Relaxed point defects in WTiTaB6 (R3m)

Each is one defect in a periodic cell, named by the atoms that it adds and removes. Nearby atoms may have rearranged, and its site needn't be the most stable one. Unless it was free, the lattice is the bulk crystal's, which may come from another functional.

One interstitial H atom (B12HTa2Ti2W2), relaxed in r2SCAN with the lattice free:
19
Lattice="5.2896 0.0135 -0.0625 2.6331 -4.5869 0.026 -5.2202 -2.9944 -6.5887" pbc="T T T"
Ti -2.64 -4.55 -6.49
W -0.056 -3.15 -6.443
B 1.794 -2.996 -5.007
B 1.79 -6.078 -4.948
B 3.547 -6.081 -4.94
B -0.861 -4.563 -4.927
B 0.912 -4.542 -4.941
B -1.744 -3.014 -4.947
Ta 2.686 -4.52 -3.372
W 0.045 -6.041 -3.311
Ti 0.041 -2.988 -3.298
B 3.561 -2.978 -1.767
B 4.463 -4.559 -1.737
B 1.784 -2.988 -1.743
B -0.817 -1.456 -1.698
B 0.929 -1.46 -1.684
B 0.932 -4.546 -1.637
H 3.472 -3.101 -0.416
Ta 5.314 -3.042 -0.145
